Relaxed point defects in ScTa2Al4 (I4/mmm)

Each is one defect in a periodic cell, named by the atoms that it adds and removes. Nearby atoms may have rearranged, and its site needn't be the most stable one. Unless it was free, the lattice is the bulk crystal's, which may come from another functional.

One Sc vacancy (Al32Sc7Ta16), relaxed in r2SCAN:
55
Lattice="0 0 10.8444 6.7488 -6.7488 -5.4222 6.7488 6.7488 5.4222" pbc="T T T"
Al 5.405 -5.405 -2.674
Sc 3.374 -3.374 -2.711
Ta 6.749 -3.369 -1.344
Al 4.712 -4.712 0
Al 4.641 -2.062 0
Al 8.857 -2.062 0
Al 1.783 -1.783 0
Sc 6.749 0 0
Ta 6.749 -3.369 1.344
Ta 3.405 0 1.369
Ta 10.092 0 1.369
Al 5.405 -5.405 2.674
Sc 3.374 -3.374 2.711
Al 1.344 -1.344 2.748
Al 5.414 -1.335 2.711
Al 8.084 -1.335 2.711
Al 1.344 1.344 2.748
Al 5.414 1.335 2.711
Al 8.084 1.335 2.711
Sc 3.374 3.374 2.711
Ta 6.749 -3.344 4.054
Ta 3.38 0 4.079
Ta 10.117 0 4.079
Ta 6.749 3.344 4.054
Al 4.966 -4.966 5.422
Al 4.687 -2.108 5.422
Al 8.81 -2.108 5.422
Al 2.037 -2.037 5.422
Sc 0 0 5.422
Sc 6.749 0 5.422
Al 2.037 2.037 5.422
Al 4.687 2.108 5.422
Al 8.81 2.108 5.422
Al 4.966 4.966 5.422
Ta 6.749 -3.344 6.791
Ta 3.38 0 6.766
Ta 10.117 0 6.766
Ta 6.749 3.344 6.791
Al 1.344 -1.344 8.096
Al 5.414 -1.335 8.133
Al 8.084 -1.335 8.133
Al 1.344 1.344 8.096
Al 5.414 1.335 8.133
Al 8.084 1.335 8.133
Sc 3.374 3.374 8.133
Al 5.405 5.405 8.17
Ta 3.405 0 9.476
Ta 10.092 0 9.476
Ta 6.749 3.369 9.501
Al 1.783 1.783 10.844
Al 4.641 2.062 10.844
Al 8.857 2.062 10.844
Al 4.712 4.712 10.844
Ta 6.749 3.369 12.188
Al 5.405 5.405 13.519

One Ta vacancy (Al32Sc8Ta15), relaxed in r2SCAN:
55
Lattice="0 0 10.8444 6.7488 -6.7488 -5.4222 6.7488 6.7488 5.4222" pbc="T T T"
Al 5.423 -5.361 -2.706
Al 8.074 -5.361 -2.706
Ta 6.749 -3.374 -1.379
Al 2.053 -2.05 -0.005
Al 4.709 -2.037 0.005
Al 8.789 -2.037 0.005
Al 11.444 -2.05 -0.005
Ta 6.749 -3.374 1.356
Ta 3.329 0.045 1.356
Ta 10.168 0.045 1.356
Al 1.327 -1.312 2.71
Al 5.411 -1.335 2.706
Al 8.086 -1.335 2.706
Al 12.17 -1.312 2.71
Al 5.424 1.321 2.716
Al 8.073 1.321 2.716
Sc 3.438 3.374 2.746
Sc 10.059 3.374 2.746
Ta 6.749 -3.374 4.09
Ta 3.374 0 4.067
Ta 10.123 0 4.067
Ta 6.749 3.374 4.067
Al 4.762 -4.7 5.417
Al 8.736 -4.7 5.417
Al 2.062 -2.047 5.423
Al 4.762 -2.049 5.417
Al 8.736 -2.049 5.417
Al 11.435 -2.047 5.423
Sc 6.749 0.064 5.387
Al 2.04 2.037 5.427
Al 4.695 2.05 5.417
Al 8.802 2.05 5.417
Al 11.458 2.037 5.427
Sc 6.749 6.685 5.387
Ta 3.42 -0.045 6.778
Ta 10.078 -0.045 6.778
Ta 6.749 3.374 6.779
Al 5.423 -1.388 8.138
Al 8.074 -1.388 8.138
Al 1.325 -1.321 8.138
Al 12.173 -1.321 8.138
Al 1.337 1.335 8.128
Al 5.421 1.312 8.132
Al 8.076 1.312 8.132
Al 12.16 1.335 8.128
Sc 3.392 3.374 8.133
Sc 10.106 3.374 8.133
Ta 3.375 0 9.489
Ta 10.123 0 9.489
Ta 6.749 3.374 9.489
Sc 6.749 0.017 10.845
Al 4.687 2.047 10.845
Al 8.811 2.047 10.845
Sc 6.749 6.732 10.845
Ta 6.749 3.374 12.199

One Al vacancy (Al31Sc8Ta16), relaxed in r2SCAN:
55
Lattice="0 0 10.8444 6.7488 -6.7488 -5.4222 6.7488 6.7488 5.4222" pbc="T T T"
Ta 6.731 -3.361 -1.359
Al 2.024 -2.022 0
Al 4.68 -2.017 0
Al 8.803 -2.045 0
Ta 6.731 -3.361 1.359
Ta 3.322 0.03 1.368
Ta 10.12 0.002 1.361
Sc 3.388 -3.361 2.711
Al 5.427 -1.322 2.711
Al 8.085 -1.339 2.706
Al 5.409 1.336 2.716
Al 8.081 1.332 2.711
Al 12.154 1.319 2.732
Sc 3.359 3.359 2.727
Al 1.308 1.308 2.771
Ta 6.778 -3.426 4.054
Ta 3.388 -0.018 4.064
Ta 10.109 -0.017 4.07
Ta 6.751 3.371 4.061
Al 4.727 -4.725 5.422
Al 4.731 -2.068 5.422
Al 8.805 -2.121 5.422
Sc 0.001 0.001 5.422
Sc 6.759 0.005 5.422
Al 2.042 2.042 5.422
Al 8.792 2.048 5.422
Al 11.443 2.047 5.422
Al 4.704 2.054 5.422
Al 4.756 4.756 5.422
Ta 6.778 -3.426 6.79
Ta 3.388 -0.018 6.781
Ta 10.109 -0.017 6.774
Ta 6.751 3.371 6.783
Sc 3.388 -3.361 8.133
Al 5.427 -1.322 8.133
Al 8.085 -1.339 8.138
Al 1.308 1.308 8.074
Al 5.409 1.336 8.129
Al 8.081 1.332 8.133
Al 12.154 1.319 8.112
Sc 3.359 3.359 8.117
Al 5.407 5.407 8.136
Al 8.068 5.405 8.154
Ta 3.322 0.03 9.477
Ta 10.12 0.002 9.483
Ta 6.732 3.36 9.492
Sc 6.754 0.01 10.844
Sc 0.131 0.131 10.844
Al 8.797 2.043 10.844
Al 4.628 2.057 10.844
Al 4.718 4.718 10.844
Al 8.796 4.694 10.844
Ta 6.732 3.36 12.197
Al 8.068 5.405 13.534
Al 5.407 5.407 13.553
